Relaxed structures from a DFT study of these cases:
- tricarbonyl(trimethylenemethane)ruthenium adsorbed on a full inhibitor layer of 3-hexyne (bound by hexyne + H* → C6H11*; 2.7 per nm²) on amorphous MoO3 with 4.1 OH per nm² (a model of molybdenum's native oxide)
- the reaction Ru(tmm)(CO)3 → Ru(tmm)(CO)2* + CO (Ru(tmm)(CO)3 = tricarbonyl(trimethylenemethane)ruthenium) at a full inhibitor layer of 3-hexyne (bound by hexyne + H* → C6H11*; 2.7 per nm²) on amorphous MoO3 with 4.1 OH per nm² (a model of molybdenum's native oxide)
- the reaction O-H* + Ru(tmm)(CO)3 → O-Ru(CO)3(tmm·H)* (Ru(tmm)(CO)3 = tricarbonyl(trimethylenemethane)ruthenium) at a full inhibitor layer of 3-hexyne (bound by hexyne + H* → C6H11*; 2.7 per nm²) on amorphous MoO3 with 4.1 OH per nm² (a model of molybdenum's native oxide)
- tricarbonyl(trimethylenemethane)ruthenium adsorbed on a full inhibitor layer of 3-hexyne (bound by hexyne + H* → C6H11*; 2.7 per nm²), less one molecule per cell, on amorphous MoO3 with 4.1 OH per nm² (a model of molybdenum's native oxide)
- the reaction O-H* + Ru(tmm)(CO)3 → O-Ru(CO)3(tmm·H)* (Ru(tmm)(CO)3 = tricarbonyl(trimethylenemethane)ruthenium) at a full inhibitor layer of 3-hexyne (bound by hexyne + H* → C6H11*; 2.7 per nm²), less one molecule per cell, on amorphous MoO3 with 4.1 OH per nm² (a model of molybdenum's native oxide)
- the reaction Ru(tmm)(CO)3 → Ru(tmm)(CO)2* + CO (Ru(tmm)(CO)3 = tricarbonyl(trimethylenemethane)ruthenium) at a full inhibitor layer of 3-hexyne (bound by hexyne + H* → C6H11*; 2.7 per nm²), less one molecule per cell, on amorphous MoO3 with 4.1 OH per nm² (a model of molybdenum's native oxide)

They can include metastable forms and reference structures, such as a clean host or a free molecule. Learned potentials proposed many of the starting structures, and made any amorphous part.

A slab (C30H52Mo24O77Ru), relaxed in r2SCAN+rVV10 with the first 43 atoms held:
184
Lattice="13 0 0 -6.5 11.2583 0 0 0 32.5" pbc="T T F"
O -2.151 4.494 6
O -0.95 9.185 7.229
O 8.567 1.091 7.396
Mo -2.117 4.834 7.626
O -1.539 6.527 7.747
O 6.435 5.624 7.984
O 9.152 5.327 8.115
O -0.499 4.087 8.322
O 10.257 3.019 8.43
O 5.813 8.746 8.506
O 2.169 2.164 8.592
O 3.189 4.625 8.637
Mo -1.074 8.255 8.609
O 0.763 7.199 8.722
Mo 8.963 1.84 8.828
O 2.924 8.847 8.979
O 7.749 3.328 9.081
Mo 7.602 5.463 9.164
O -2.623 8.65 9.317
O 4.824 2.537 9.488
Mo 2.947 3.269 9.6
O 0.022 9.267 9.84
O 9.829 0.616 9.915
O -0.38 1.605 9.937
O 7.693 7.056 9.885
Mo 1.635 8.255 9.87
Mo -0.291 3.282 9.985
O -5.095 9.765 10.029
O 7.378 1.193 10.089
Mo 6.277 8.704 10.109
O -2.503 11.09 10.23
Mo 6.331 2.698 10.397
O 1.331 3.843 10.587
O 6.424 4.612 10.554
O -1.199 6.78 10.633
O 5.244 7.024 10.683
O 5.21 9.742 10.908
Mo -3.538 9.984 10.949
O 9.081 5.018 10.977
O -1.529 3.874 11.064
O 2.178 7.141 11.236
O 3.85 4.557 11.278
O 2.118 9.838 11.312
O 3.013 2.05 11.481
Mo 9.021 0.258 11.625
O 9.048 2.453 11.717
Mo 4.899 5.769 11.889
O -2.695 8.596 11.98
O 5.966 2.435 12.055
Mo 9.639 4.047 12.305
Mo -1.501 7.226 12.253
O 7.241 8.277 12.345
O -4.086 10.886 12.365
O 10.318 0.206 12.673
O 0.164 7.74 12.769
O 7.531 0.511 12.852
O -2.135 5.743 12.939
O 6.128 5.129 13.032
O 0.844 2.014 13.14
O 3.927 6.71 13.083
Mo 2.733 1.682 13.157
Mo 1.993 7.159 13.214
O 11.05 3.087 13.507
O 4.565 0.733 13.61
O 8.564 4.425 13.618
O 3.314 3.065 13.916
Mo 6.278 1.199 13.975
O 1.546 5.732 13.984
Mo 7.152 8.418 14.07
Mo -0.55 2.377 14.338
O -1.865 7.96 14.402
O 2.268 8.394 14.376
O 5.854 9.532 14.507
O 6.542 2.875 14.631
O 6.889 6.813 14.779
O -4.314 8.946 14.825
Mo 6.642 4.789 14.924
O 2.226 0.702 14.987
H 2.926 9.732 14.96
H -2.176 10.677 15.014
O 11.996 0.911 15.2
O 6.577 0.272 15.35
O 3.386 10.525 15.361
O 0.008 3.486 15.473
O 5.131 4.95 15.618
Mo -2.589 8.214 15.93
O -2.408 10.291 15.882
H 2.344 4.31 16.126
H 1.05 9.511 16.176
Mo 4.985 10.387 16.242
O 7.729 4.818 16.301
O -3.377 6.649 16.305
H 2.777 6.696 16.441
Mo -4.287 10.989 16.477
O -6.011 10.565 16.686
H 0.005 5.731 16.845
O 10.189 3.742 16.912
O -1.104 8.004 16.947
O 4.86 8.827 16.854
C 0.713 6.541 17
C 2.431 4.686 17.144
C 0.246 7.796 17.055
C 2.16 6.187 17.191
H 7.317 7.393 17.236
C 1.012 9.069 17.176
H 5.682 1.479 17.358
H 5.608 3.244 17.429
O -3.797 9.154 17.405
H 3.44 4.475 17.496
H 2.041 8.83 17.453
Mo 9.454 5.098 17.583
O 2.555 0.792 17.737
O 11.14 0.089 17.774
H 7.971 2.334 17.792
H 1.727 4.128 17.764
H -0.64 10.294 17.844
C 5.812 2.345 18.01
H 4.893 6.808 18.024
H 0.935 11.036 17.998
C 0.397 10.098 18.112
H 2.492 6.596 18.155
H 5.939 5.423 18.314
C 7.498 7.734 18.252
C -4.559 8.661 18.458
C 7.228 2.367 18.594
O -2.364 5.735 18.686
H 5.059 2.287 18.797
C 5.494 6.304 18.779
O 8.296 4.53 18.936
C 11.24 0.042 19.14
H 0.213 0.697 19.081
H 7.383 1.473 19.201
H 3.624 8.77 19.176
H 0.435 9.79 19.159
H 2.645 11.133 19.169
H 0.828 5.375 19.269
C 6.569 7.234 19.325
H -2.391 10.349 19.311
C 7.492 3.565 19.456
H 4.833 5.959 19.577
C 12.396 0.374 19.722
H 0.129 7.64 19.832
H 6.095 8.094 19.811
C -4.262 9.343 19.753
H -4.791 10.304 19.757
C 3.479 10.85 19.812
H -2.199 8.677 19.861
C -2.777 9.593 19.995
H 7.14 6.724 20.108
C 3.444 9.344 20.086
C 0.537 5.045 20.256
H 0.836 4.046 20.54
H 2.475 9.046 20.493
H 4.203 3.585 20.625
H -4.69 8.746 20.558
H 9.862 0.149 20.744
C 7 3.769 20.687
Ru -1.619 5.565 20.693
C -0.168 7.29 20.814
H 4.211 9.065 20.811
H 6.026 1.877 20.901
C 10.719 3.815 20.917
H -2.618 9.949 21.014
H 1.528 1.38 21.112
C 12.655 0.283 21.192
O 10.364 2.75 21.176
H 7.273 4.692 21.19
C 0.318 6.027 21.261
C 6.09 2.838 21.415
H 6.598 10.563 21.419
C -3.091 6.383 21.523
H -0.431 8.046 21.544
H 0.132 2.355 21.58
C 4.682 3.422 21.592
H 11.714 0.322 21.746
C 0.598 1.375 21.687
H 4.721 4.384 22.109
O -3.936 6.867 22.143
H 4.053 2.749 22.179
H 6.512 2.635 22.406
C -0.341 5.53 22.444
H 0.849 1.231 22.739
H -0.087 4.537 22.796
H -0.621 6.237 23.216

A slab (C25H42Mo24O78Ru), relaxed in r2SCAN+rVV10 with the first 43 atoms held:
170
Lattice="13 0 0 -6.5 11.2583 0 0 0 32.5" pbc="T T F"
O -2.151 4.494 6
O -0.95 9.185 7.229
O 8.567 1.091 7.396
Mo -2.117 4.834 7.626
O -1.539 6.527 7.747
O 6.435 5.624 7.984
O 9.152 5.327 8.115
O -0.499 4.087 8.322
O 10.257 3.019 8.43
O 5.813 8.746 8.506
O 2.169 2.164 8.592
O 3.189 4.625 8.637
Mo -1.074 8.255 8.609
O 0.763 7.199 8.722
Mo 8.963 1.84 8.828
O 2.924 8.847 8.979
O 7.749 3.328 9.081
Mo 7.602 5.463 9.164
O -2.623 8.65 9.317
O 4.824 2.537 9.488
Mo 2.947 3.269 9.6
O 0.022 9.267 9.84
O 9.829 0.616 9.915
O -0.38 1.605 9.937
O 7.693 7.056 9.885
Mo 1.635 8.255 9.87
Mo -0.291 3.282 9.985
O -5.095 9.765 10.029
O 7.378 1.193 10.089
Mo 6.277 8.704 10.109
O -2.503 11.09 10.23
Mo 6.331 2.698 10.397
O 1.331 3.843 10.587
O 6.424 4.612 10.554
O -1.199 6.78 10.633
O 5.244 7.024 10.683
O 5.21 9.742 10.908
Mo -3.538 9.984 10.949
O 9.081 5.018 10.977
O -1.529 3.874 11.064
O 2.178 7.141 11.236
O 3.85 4.557 11.278
O 2.118 9.838 11.312
O 3.045 2.052 11.458
Mo 9.015 0.257 11.625
O 9.053 2.456 11.719
Mo 4.912 5.756 11.885
O -2.695 8.601 11.99
O 5.976 2.438 12.054
Mo 9.652 4.047 12.295
Mo -1.501 7.233 12.256
O 7.197 8.27 12.348
O -4.085 10.893 12.354
O 10.323 0.206 12.658
O 0.162 7.729 12.776
O 7.536 0.508 12.87
O -2.141 5.757 12.949
O 0.839 2.005 12.995
Mo 2.746 1.69 13.135
O 6.099 5.07 13.07
O 3.938 6.693 13.078
Mo 1.994 7.123 13.202
O 11.086 3.099 13.481
O 4.563 0.758 13.615
O 8.595 4.424 13.629
O 3.278 3.092 13.896
O 1.532 5.669 13.919
Mo 6.286 1.182 14.005
Mo 7.113 8.39 14.079
Mo -0.529 2.276 14.22
O 2.23 8.327 14.395
O -1.836 8.032 14.473
O 6.561 2.862 14.647
O 5.76 9.43 14.55
O 6.925 6.754 14.781
O -4.389 8.989 14.785
O 2.148 0.736 14.9
Mo 6.666 4.781 14.929
H -2.283 10.695 14.929
O 11.974 0.786 14.963
H 2.838 9.711 15.01
O 6.558 0.255 15.379
O 3.307 10.509 15.37
O 0.086 3.275 15.46
O 5.215 4.904 15.743
H 0.417 6.593 15.848
O -2.5 10.355 15.818
H -0.833 4.548 15.965
Mo -2.569 8.266 16.003
H 2.058 4.53 16.166
O 7.874 4.75 16.247
O -1.48 5.247 16.22
Mo 4.932 10.36 16.223
O -3.492 6.789 16.255
O 9.953 3.046 16.395
H 2.937 6.845 16.384
Mo -4.35 11.059 16.431
O -6.081 10.652 16.643
Mo 9.823 4.693 16.784
C 0.855 6.968 16.764
O 4.779 8.845 16.929
C 2.273 4.948 17.149
C 2.215 6.476 17.122
O -1.161 8.099 17.145
H 7.322 7.437 17.317
H 3.268 4.615 17.442
O -3.875 9.276 17.381
H -0.354 2.229 17.49
C 0.115 7.773 17.536
O 11.116 0.242 17.624
O 2.509 0.92 17.632
H 7.347 1.849 17.568
H 5.066 2.789 17.733
H 1.546 4.543 17.855
H 1.161 10.298 17.963
H 2.535 6.882 18.084
H 2.477 9.143 18.147
H 5.259 6.207 18.217
C 7.498 7.826 18.316
C -0.775 2.098 18.483
C 7.564 2.291 18.534
O 9.796 4.786 18.473
C -4.603 8.797 18.477
O -1.517 10.678 18.494
C 1.566 9.521 18.614
C 11.4 1.055 18.669
C 5.343 3.214 18.691
H 8.605 2.282 18.835
C 0.558 8.39 18.828
C 6.727 3.342 19.023
H 4.736 7.673 19.03
H 4.632 3.903 19.126
H -0.328 4.064 19.086
C 5.346 6.778 19.144
C 5.4 0.243 19.169
H 1.785 2.664 19.311
C 6.8 7.13 19.439
H 1.009 7.61 19.449
H -0.312 8.754 19.369
C -0.349 3.065 19.533
H 7.352 6.201 19.635
H 1.836 9.972 19.57
H -3.854 10.446 19.577
H 9.665 0.487 19.718
H 4.756 9.78 19.682
H -2.271 8.433 19.788
C -4.194 9.426 19.772
C 10.731 0.613 19.929
H 4.923 6.18 19.955
Ru 6.11 1.706 20.15
C 1.037 2.732 20.103
H -1.08 3.109 20.343
C 6.998 3.745 20.371
H 6.866 7.718 20.359
H -5.068 9.506 20.423
C -3.098 8.62 20.472
C 4.806 10.553 20.45
H 1.019 1.769 20.618
H 10.82 1.393 20.685
H 8.029 3.756 20.704
H 5.852 10.676 20.737
H 1.354 3.494 20.817
H 6.332 4.451 20.85
H -3.48 7.651 20.795
C 7.305 0.757 21.301
H -2.711 9.151 21.344
H 4.246 10.208 21.321
C 4.678 1.888 21.405
O 8.031 0.199 21.99
O 3.803 2.021 22.132

A slab (C25H42Mo24O78Ru), relaxed in r2SCAN+rVV10 with the first 43 atoms held:
170
Lattice="13 0 0 -6.5 11.2583 0 0 0 32.5" pbc="T T F"
O -2.151 4.494 6
O -0.95 9.185 7.229
O 8.567 1.091 7.396
Mo -2.117 4.834 7.626
O -1.539 6.527 7.747
O 6.435 5.624 7.984
O 9.152 5.327 8.115
O -0.499 4.087 8.322
O 10.257 3.019 8.43
O 5.813 8.746 8.506
O 2.169 2.164 8.592
O 3.189 4.625 8.637
Mo -1.074 8.255 8.609
O 0.763 7.199 8.722
Mo 8.963 1.84 8.828
O 2.924 8.847 8.979
O 7.749 3.328 9.081
Mo 7.602 5.463 9.164
O -2.623 8.65 9.317
O 4.824 2.537 9.488
Mo 2.947 3.269 9.6
O 0.022 9.267 9.84
O 9.829 0.616 9.915
O -0.38 1.605 9.937
O 7.693 7.056 9.885
Mo 1.635 8.255 9.87
Mo -0.291 3.282 9.985
O -5.095 9.765 10.029
O 7.378 1.193 10.089
Mo 6.277 8.704 10.109
O -2.503 11.09 10.23
Mo 6.331 2.698 10.397
O 1.331 3.843 10.587
O 6.424 4.612 10.554
O -1.199 6.78 10.633
O 5.244 7.024 10.683
O 5.21 9.742 10.908
Mo -3.538 9.984 10.949
O 9.081 5.018 10.977
O -1.529 3.874 11.064
O 2.178 7.141 11.236
O 3.85 4.557 11.278
O 2.118 9.838 11.312
O 3.033 2.052 11.46
Mo 9.022 0.254 11.626
O 9.062 2.454 11.723
Mo 4.905 5.762 11.885
O -2.699 8.596 11.99
O 5.971 2.442 12.054
Mo 9.653 4.048 12.298
Mo -1.503 7.232 12.255
O 7.2 8.283 12.372
O -4.087 10.89 12.355
O 10.322 0.201 12.668
O 7.532 0.508 12.846
O 0.161 7.731 12.774
O 0.841 2.011 13.042
O -2.14 5.757 12.952
Mo 2.746 1.693 13.141
O 6.112 5.084 13.052
O 3.931 6.691 13.081
Mo 1.982 7.124 13.208
O 11.092 3.113 13.503
O 4.561 0.754 13.595
O 8.592 4.425 13.625
O 3.291 3.093 13.893
O 1.531 5.678 13.947
Mo 6.283 1.179 13.982
Mo 7.125 8.39 14.104
Mo -0.524 2.312 14.269
O 2.234 8.329 14.396
O -1.837 8.023 14.467
O 6.562 2.857 14.63
O 5.789 9.442 14.593
O 6.901 6.76 14.783
O -4.362 8.967 14.824
O 2.184 0.736 14.924
Mo 6.635 4.766 14.912
O 11.986 0.827 15.029
H 2.897 9.654 15.022
H -2.233 10.704 14.972
O 6.565 0.235 15.34
O 3.361 10.451 15.393
O 0.096 3.333 15.49
O 5.166 4.884 15.691
O -2.46 10.354 15.853
H 0.413 6.51 16.045
Mo -2.59 8.247 15.988
H -0.846 4.492 16.189
O 7.819 4.764 16.243
O -3.465 6.738 16.25
H 2.895 6.747 16.31
Mo 4.97 10.361 16.276
O 9.839 3.042 16.381
O -1.472 5.165 16.549
Mo -4.307 11.064 16.454
O -6.041 10.657 16.669
H 1.863 4.517 16.91
Mo 9.751 4.666 16.861
C 0.88 7.041 16.867
O 4.838 8.866 17.035
O -1.178 8.112 17.122
C 2.272 6.634 17.204
H 7.415 7.442 17.249
O -3.826 9.28 17.412
C 0.124 7.928 17.527
H 1.328 10.431 17.507
O 11.076 0.267 17.625
O 2.544 0.92 17.665
H -0.034 1.914 17.696
C 2.324 5.169 17.655
H 3.358 4.847 17.786
H 5.184 6.456 17.847
H -0.386 10.613 17.847
H 2.711 7.282 17.965
H 6.427 5.306 18.34
C 7.498 7.842 18.254
C 0.562 10.275 18.27
C -0.791 2.125 18.444
C 11.146 1.309 18.491
O 9.544 4.678 18.54
C -4.614 8.81 18.469
H 1.8 5.041 18.603
H -0.336 4.16 18.749
C 5.77 6.104 18.697
C 0.493 8.803 18.678
H 9.065 1.387 18.787
H 5.162 3.026 18.9
H 1.454 8.47 19.072
H 0.795 10.902 19.131
H 4.723 1.273 19.229
C 6.584 7.248 19.285
C 9.967 1.337 19.407
C -0.52 3.266 19.359
H 5.082 5.687 19.431
H -2.245 9.947 19.428
H -0.244 8.665 19.475
C 5.234 2.169 19.56
H 1.58 2.753 19.627
H 5.904 8.018 19.667
H 3.403 10.446 19.709
H -4.643 10.572 19.655
C -4.346 9.52 19.753
H 9.991 2.253 19.997
H -1.387 3.492 19.98
H 7.163 6.896 20.147
C 0.705 2.992 20.236
H -2.549 8.406 20.239
C -2.877 9.446 20.165
C 9.92 0.101 20.306
H 6.861 4.165 20.301
C 6.367 2.055 20.424
H -4.983 9.086 20.525
H 9.026 0.112 20.93
H 0.517 2.144 20.896
C 6.876 3.289 20.935
H 0.943 3.862 20.852
H 10.795 0.062 20.959
H 5.82 0.064 21.098
H -2.725 9.925 21.132
O 3.322 5.284 21.322
C 6.295 0.994 21.383
C 3.9 4.307 21.474
Ru 4.859 2.671 21.723
H 7.659 3.255 21.684
C 3.336 1.553 21.992
H 7.063 0.925 22.143
O 2.46 0.832 22.153
C 5.262 2.948 23.57
O 5.551 3.111 24.665

A slab (C25H42Mo24O78Ru), relaxed in r2SCAN+rVV10 with the first 43 atoms held:
170
Lattice="13 0 0 -6.5 11.2583 0 0 0 32.5" pbc="T T F"
O -2.151 4.494 6
O -0.95 9.185 7.229
O 8.567 1.091 7.396
Mo -2.117 4.834 7.626
O -1.539 6.527 7.747
O 6.435 5.624 7.984
O 9.152 5.327 8.115
O -0.499 4.087 8.322
O 10.257 3.019 8.43
O 5.813 8.746 8.506
O 2.169 2.164 8.592
O 3.189 4.625 8.637
Mo -1.074 8.255 8.609
O 0.763 7.199 8.722
Mo 8.963 1.84 8.828
O 2.924 8.847 8.979
O 7.749 3.328 9.081
Mo 7.602 5.463 9.164
O -2.623 8.65 9.317
O 4.824 2.537 9.488
Mo 2.947 3.269 9.6
O 0.022 9.267 9.84
O 9.829 0.616 9.915
O -0.38 1.605 9.937
O 7.693 7.056 9.885
Mo 1.635 8.255 9.87
Mo -0.291 3.282 9.985
O -5.095 9.765 10.029
O 7.378 1.193 10.089
Mo 6.277 8.704 10.109
O -2.503 11.09 10.23
Mo 6.331 2.698 10.397
O 1.331 3.843 10.587
O 6.424 4.612 10.554
O -1.199 6.78 10.633
O 5.244 7.024 10.683
O 5.21 9.742 10.908
Mo -3.538 9.984 10.949
O 9.081 5.018 10.977
O -1.529 3.874 11.064
O 2.178 7.141 11.236
O 3.85 4.557 11.278
O 2.118 9.838 11.312
O 3.03 2.056 11.462
Mo 9.015 0.254 11.621
O 9.059 2.458 11.72
Mo 4.913 5.755 11.887
O -2.715 8.588 11.972
O 5.969 2.44 12.053
Mo 9.667 4.044 12.288
Mo -1.498 7.244 12.254
O 7.178 8.255 12.357
O -4.084 10.894 12.356
O 10.31 0.206 12.67
O 7.519 0.501 12.832
O 0.174 7.738 12.758
O 0.829 2.032 13.024
O -2.138 5.777 12.961
Mo 2.731 1.706 13.142
O 6.105 5.074 13.073
O 3.925 6.677 13.081
Mo 1.977 7.102 13.209
O 11.11 3.12 13.479
O 4.545 0.774 13.625
O 8.611 4.429 13.622
O 3.276 3.107 13.891
O 1.501 5.651 13.917
Mo 6.286 1.166 13.989
Mo 7.101 8.379 14.086
Mo -0.531 2.291 14.265
O -1.81 8.141 14.406
O 2.221 8.292 14.422
O 6.625 2.83 14.636
O 5.732 9.396 14.566
O 6.938 6.749 14.791
O -4.398 9.007 14.776
O 2.109 0.771 14.924
Mo 6.716 4.751 14.915
H -2.315 10.797 14.918
O 11.961 0.774 14.952
H 2.804 9.662 14.985
O 6.569 0.188 15.321
O 3.267 10.455 15.373
O 0.08 3.278 15.518
O 5.274 4.834 15.747
O -2.529 10.421 15.796
Mo -2.586 8.342 15.922
H -0.713 4.697 15.982
O 10.091 3.165 16.24
O 7.94 4.76 16.218
O -3.469 6.832 16.172
Mo 4.892 10.345 16.21
O -1.353 5.379 16.291
H 3.251 6.47 16.349
Mo -4.391 11.085 16.448
H 1.193 8.154 16.512
Mo 9.915 4.786 16.711
O -6.105 10.648 16.661
H 2.034 5.277 16.804
O 4.815 8.876 17.021
O -1.228 8.174 17.109
C 2.777 5.974 17.197
O -3.845 9.316 17.363
H 7.344 7.553 17.474
C 1.001 7.682 17.471
O 11.11 0.297 17.567
O 2.472 0.928 17.669
H 3.543 5.398 17.717
H -1.13 2.593 17.816
C -0.265 7.644 17.91
H 4.794 2.888 18.003
H 4.744 0.437 18.147
C 6.556 1.621 18.058
H 6.399 3.785 18.129
C 2.142 7.001 18.14
C 5.853 2.854 18.232
C 5.802 0.447 18.374
H 8.51 2.505 18.435
O 9.823 4.781 18.403
H 2.907 7.737 18.415
H -0.188 10.748 18.353
H 8.445 0.67 18.508
C 7.906 1.609 18.521
H 0.705 4.152 18.549
C 7.736 7.794 18.459
C -4.322 8.735 18.54
H 5.386 6.417 18.586
C 11.633 0.763 18.73
C -0.99 2.052 18.747
H 1.664 2.795 19.128
H 1.817 6.517 19.063
H -1.853 6.98 19.143
C -0.767 7.081 19.205
H -0.378 6.065 19.317
C 0.902 3.519 19.417
H 3.274 10.057 19.382
H 5.788 10.151 19.437
H 7.685 5.977 19.52
H -2.677 9.682 19.459
C 5.705 6.809 19.555
C 7.223 6.971 19.593
H 5.2 7.767 19.696
C -3.625 9.237 19.771
C 5.191 10.993 19.809
C -0.382 2.813 19.867
H -4.697 11.123 19.957
Ru 6.325 1.746 20.125
H -1.109 3.57 20.191
H 1.303 4.141 20.219
C 3.806 10.499 20.228
H 5.366 6.121 20.332
H -0.736 8.953 20.314
C -0.368 7.931 20.412
H -3.378 8.388 20.414
H 0.716 7.985 20.515
H 9.703 0.063 20.614
H 7.54 7.38 20.555
C -4.432 10.261 20.571
H 12.22 0.148 20.668
H -0.184 2.174 20.73
C 4.575 1.918 20.869
H -5.352 9.813 20.949
H 3.885 9.74 21.007
C 7.119 3.213 21.062
C 6.941 0.36 21.286
O 3.514 2.052 21.281
H -0.777 7.512 21.333
H -3.853 10.619 21.423
O 7.611 4.102 21.59
O 0.797 10.77 21.97

A slab (C18H36Mo24O75), relaxed in r2SCAN+rVV10 with the first 43 atoms held:
153
Lattice="13 0 0 -6.5 11.2583 0 0 0 30" pbc="T T F"
O -2.151 4.494 6
O -0.95 9.185 7.229
O 8.567 1.091 7.396
Mo -2.117 4.834 7.626
O -1.539 6.527 7.747
O 6.435 5.624 7.984
O 9.152 5.327 8.115
O -0.499 4.087 8.322
O 10.257 3.019 8.43
O 5.813 8.746 8.506
O 2.169 2.164 8.592
O 3.189 4.625 8.637
Mo -1.074 8.255 8.609
O 0.763 7.199 8.722
Mo 8.963 1.84 8.828
O 2.924 8.847 8.979
O 7.749 3.328 9.081
Mo 7.602 5.463 9.164
O -2.623 8.65 9.317
O 4.824 2.537 9.488
Mo 2.947 3.269 9.6
O 0.022 9.267 9.84
O 9.829 0.616 9.915
O -0.38 1.605 9.937
O 7.693 7.056 9.885
Mo 1.635 8.255 9.87
Mo -0.291 3.282 9.985
O -5.095 9.765 10.029
O 7.378 1.193 10.089
Mo 6.277 8.704 10.109
O -2.503 11.09 10.23
Mo 6.331 2.698 10.397
O 1.331 3.843 10.587
O 6.424 4.612 10.554
O -1.199 6.78 10.633
O 5.244 7.024 10.683
O 5.21 9.742 10.908
Mo -3.538 9.984 10.949
O 9.081 5.018 10.977
O -1.529 3.874 11.064
O 2.178 7.141 11.236
O 3.85 4.557 11.278
O 2.118 9.838 11.312
O 3.035 2.054 11.457
Mo 9.012 0.254 11.621
O 9.057 2.457 11.723
Mo 4.913 5.755 11.887
O -2.714 8.589 11.974
O 5.971 2.438 12.053
Mo 9.666 4.045 12.288
Mo -1.5 7.243 12.254
O 7.171 8.254 12.358
O -4.084 10.896 12.354
O 10.312 0.206 12.664
O 7.52 0.494 12.844
O 0.172 7.735 12.762
O 0.839 2.052 13.014
O -2.139 5.774 12.956
Mo 2.74 1.712 13.139
O 6.103 5.075 13.078
O 3.926 6.678 13.079
Mo 1.976 7.098 13.209
O 11.11 3.125 13.482
O 4.549 0.77 13.622
O 8.612 4.43 13.624
O 3.293 3.113 13.881
O 1.503 5.645 13.912
Mo 6.286 1.168 13.994
Mo 7.098 8.374 14.087
Mo -0.523 2.294 14.253
O -1.823 8.127 14.409
O 2.222 8.283 14.427
O 6.622 2.838 14.627
O 5.723 9.376 14.579
O 6.95 6.744 14.795
O -4.403 9.013 14.773
O 2.117 0.786 14.919
O 11.976 0.763 14.913
Mo 6.716 4.752 14.92
H -2.319 10.791 14.915
H 2.812 9.659 14.972
O 6.56 0.215 15.346
O 3.273 10.459 15.351
O 0.078 3.265 15.523
O 5.278 4.838 15.757
O -2.533 10.419 15.794
H -0.736 4.7 15.937
Mo -2.603 8.339 15.922
O 7.945 4.747 16.221
O -1.383 5.385 16.223
O -3.493 6.84 16.185
Mo 4.892 10.369 16.202
O 10.101 3.144 16.286
H 3.226 6.46 16.362
Mo -4.386 11.101 16.446
H 1.168 8.106 16.51
Mo 9.908 4.773 16.715
O -6.106 10.669 16.654
H 2.032 5.247 16.821
O -1.248 8.17 17.113
O 4.798 8.925 17.056
C 2.764 5.957 17.212
O -3.862 9.326 17.363
O 11.1 0.362 17.517
H 7.372 7.514 17.512
C 0.973 7.65 17.477
O 2.473 0.939 17.668
H 3.541 5.393 17.728
H -1.015 2.613 17.798
C -0.291 7.638 17.919
C 2.112 6.975 18.153
O 9.869 4.822 18.407
H 2.868 7.718 18.437
C 7.73 7.818 18.492
C -4.355 8.786 18.549
C 11.544 0.821 18.713
C -0.996 2.081 18.745
H 0.766 4.135 18.67
H 5.327 6.526 18.69
H 1.784 6.485 19.073
H 3.051 10.212 19.15
H -1.889 7.025 19.166
C -0.802 7.105 19.225
H 1.649 2.753 19.299
H -0.432 6.084 19.355
C 0.888 3.494 19.547
H -2.789 9.86 19.464
H 5.545 10.203 19.512
H 7.609 6.039 19.614
C 5.667 6.959 19.633
C 7.193 7.054 19.656
H 5.206 7.945 19.72
C -3.719 9.378 19.774
C 4.939 11.068 19.805
H -4.92 11.192 19.831
C -0.442 2.823 19.906
C 3.499 10.62 20.058
H -1.167 3.6 20.186
H -0.745 8.991 20.306
H 9.381 0.198 20.389
H 1.252 4.108 20.373
H 5.302 6.332 20.449
C -0.386 7.968 20.418
H 0.7 8.008 20.511
H -3.443 8.574 20.462
C -4.607 10.39 20.503
H 7.533 7.489 20.599
H 11.881 0.217 20.715
H -0.321 2.175 20.777
H 3.47 9.845 20.825
H -5.502 9.906 20.895
H -0.793 7.563 21.346
H -4.067 10.839 21.339
